Relaxed surfaces of ReN2Be3O3H (Pm)

Miller indices refer to the conventional cell with roughly a = 4.8 Å, b = 2.8 Å, c = 11.8 Å, beta = 97.8°. A slab's termination, or an adsorbate's site, needn't be the most stable one. Unless it was free, the lattice is the bulk crystal's, which may come from another functional.

A (001) slab (6 Be, 2 H, 4 N, 6 O and 2 Re atoms), relaxed in r2SCAN+rVV10 with the first 6 atoms held:
20
Lattice="2.7561 0 0 0 4.7773 0 0 0 25.6696" pbc="T T F"
Be 1.378 0.804 10.966
Be 0 3.18 10.975
N 1.378 0.798 12.673
N 0 3.185 12.677
Re 0 0.002 13.921
Re 1.378 2.388 13.924
H 0 3.231 7.324
O 1.378 0.796 8.332
O 0 3.205 8.288
Be 0 1.481 8.792
Be 1.378 4.09 8.831
O 1.378 3.973 10.445
O 0 1.601 10.459
N 1.378 0.791 15.17
N 0 3.191 15.171
Be 1.378 0.909 16.904
Be 0 3.077 16.853
O 0 1.596 17.349
O 1.378 3.962 17.383
H 1.378 3.93 18.347
